Relaxed surfaces of ZnW2S5O2 (C2)

Miller indices refer to the conventional cell with roughly a = 11.8 Å, b = 5.2 Å, c = 8.3 Å, beta = 99.3°. A slab's termination, or an adsorbate's site, needn't be the most stable one. Unless it was free, the lattice is the bulk crystal's, which may come from another functional.

A (100) slab (6 O, 15 S, 6 W and 3 Zn atoms), relaxed in r2SCAN+rVV10:
30
Lattice="5.0852 0 0 0 8.4072 0 0 0 29.9289" pbc="T T F"
O 3.642 5.342 7.466
S 1.26 7.369 7.585
S 3.695 1.592 8.339
W 2.549 5.905 8.629
Zn 0.06 8.376 9.295
S 1.175 4.202 9.375
W 2.572 2.474 10.026
S 3.679 6.812 10.297
S 1.275 0.978 10.997
O 3.656 2.972 11.23
O 1.105 6.685 13.067
S 3.825 0.294 13.276
S 1.159 2.904 13.985
W 0.027 7.208 14.266
Zn 2.594 1.295 14.964
S 3.719 5.499 14.964
W 0.027 3.79 15.662
S 1.159 8.094 15.944
S 3.825 2.297 16.653
O 1.105 4.313 16.862
O 3.656 8.026 18.699
S 1.275 1.613 18.932
S 3.679 4.186 19.632
W 2.572 0.117 19.903
Zn 0.06 2.622 20.634
S 1.175 6.796 20.554
W 2.549 5.093 21.3
S 3.695 0.999 21.59
S 1.26 3.629 22.343
O 3.642 5.656 22.463

A (100) slab (8 O, 20 S, 8 W and 4 Zn atoms), relaxed in r2SCAN+rVV10 with the first 16 atoms held:
40
Lattice="5.0852 0 0 0 8.4072 0 0 0 35.6139" pbc="T T F"
S 1.156 2.905 13.997
W 0.022 7.208 14.256
Zn 2.596 1.295 14.964
S 3.72 5.499 14.964
W 0.022 3.79 15.672
S 1.156 8.093 15.932
S 3.818 2.296 16.66
O 1.096 4.315 16.874
O 3.639 7.979 18.74
S 1.276 1.59 18.954
S 3.698 4.2 19.682
W 2.564 0.096 19.942
Zn 0.053 2.591 20.649
S 1.178 6.794 20.649
W 2.564 5.085 21.357
S 3.698 0.981 21.617
O 3.641 5.337 7.475
S 1.259 7.364 7.594
S 3.693 1.586 8.348
W 2.549 5.899 8.637
Zn 0.059 8.371 9.303
S 1.173 4.197 9.385
W 2.571 2.469 10.034
S 3.677 6.807 10.306
S 1.274 0.974 11.006
O 3.654 2.97 11.239
O 1.096 6.685 13.054
S 3.82 0.297 13.27
S 1.277 3.589 22.344
O 3.639 5.608 22.56
O 1.111 0.916 24.375
S 3.816 2.912 24.608
S 1.135 5.486 25.308
W 0.028 1.417 25.58
S 3.716 8.096 26.229
Zn 2.602 3.923 26.311
W 0.006 6.394 26.976
S 1.151 2.3 27.266
S 3.802 4.929 28.019
O 1.099 6.957 28.139
